Relaxed surfaces of CsZr2N3 (P-3m1)

Miller indices refer to the conventional cell with roughly a = 3.4 Å, c = 9.1 Å. A slab's termination, or an adsorbate's site, needn't be the most stable one. Unless it was free, the lattice is the bulk crystal's, which may come from another functional.

A (0001) slab (4 Cs, 12 N and 8 Zr atoms), relaxed in r2SCAN:
24
Lattice="3.3408 0 0 0 5.7865 0 0 0 35.806" pbc="T T F"
Cs 0 0.13 8.489
N 0 1.894 10.717
N 1.67 4.854 10.656
Zr 0 3.835 11.569
Zr 1.67 0.977 11.677
N 1.67 2.902 13.031
N 0 5.777 13.065
Zr 0 1.931 14.482
Zr 1.67 4.818 14.459
N 1.67 0.967 15.417
N 0 3.852 15.418
Cs 1.67 2.894 17.911
Cs 0 5.786 17.895
N 0 1.926 20.389
N 1.67 4.828 20.388
Zr 1.67 0.962 21.324
Zr 0 3.862 21.347
N 1.67 2.903 22.741
N 0 5.778 22.775
Zr 0 1.916 24.129
Zr 1.67 4.845 24.237
N 1.67 0.999 25.089
N 0 3.826 25.15
Cs 1.67 2.763 27.317

A (01-13) slab (10 Cs, 30 N and 20 Zr atoms), relaxed in r2SCAN with the first 18 atoms held:
60
Lattice="6.6817 0 0 -1.6704 13.0262 0 0 0 27.1668" pbc="T T F"
Zr 0 11.322 11.655
Zr 3.341 11.322 11.655
Cs 0 7.477 12.505
Cs 3.341 7.477 12.505
Zr 0 3.632 13.354
Zr 3.341 3.632 13.354
N 1.67 4.98 13.443
N 5.011 4.98 13.443
N 1.67 1.928 13.583
N 5.011 1.928 13.583
N 0 11.902 13.724
N 3.341 11.902 13.724
Zr 0 0.224 13.813
Zr 3.341 0.224 13.813
Cs 1.67 9.405 14.662
Cs 5.011 9.405 14.662
Zr 1.67 5.56 15.512
Zr 5.011 5.56 15.512
Cs 1.697 6.612 7.705
Cs 0.083 3.018 7.781
N 1.646 1.176 9.162
N 5.05 1.179 9.158
N 0.027 8.305 9.259
N 3.316 8.3 9.273
Zr 5.014 12.806 9.348
Zr 1.674 12.905 9.308
N 0.018 11.308 9.386
N 3.331 11.305 9.386
Zr 5.012 9.463 9.516
Zr 1.67 9.55 9.568
Cs 4.829 5.39 9.961
Zr 5.013 1.82 11.196
Zr 1.678 1.874 11.173
N -0.015 3.11 11.288
N 3.36 3.099 11.322
N -0.002 0.027 11.404
N 3.346 0.06 11.385
N 1.672 9.996 11.594
N 5.011 9.983 11.557
N -0.001 6.886 15.573
N 3.341 6.899 15.609
N -0.019 0.757 15.845
N -0.005 3.795 15.782
N 3.343 3.829 15.763
N 3.356 0.746 15.879
Zr 1.663 1.982 15.993
Zr 5.01 2.036 15.97
Cs 3.523 11.491 17.206
Zr 0 7.332 17.598
Zr 3.34 7.419 17.651
Zr 3.339 4.076 17.819
N 1.653 5.574 17.781
N 5.022 5.577 17.781
Zr -0.004 3.977 17.859
N 1.644 8.577 17.908
N 5.036 8.582 17.894
N 1.695 2.679 18.005
N 4.972 2.677 18.008
Cs 3.258 0.838 19.386
Cs -0.026 10.27 19.462
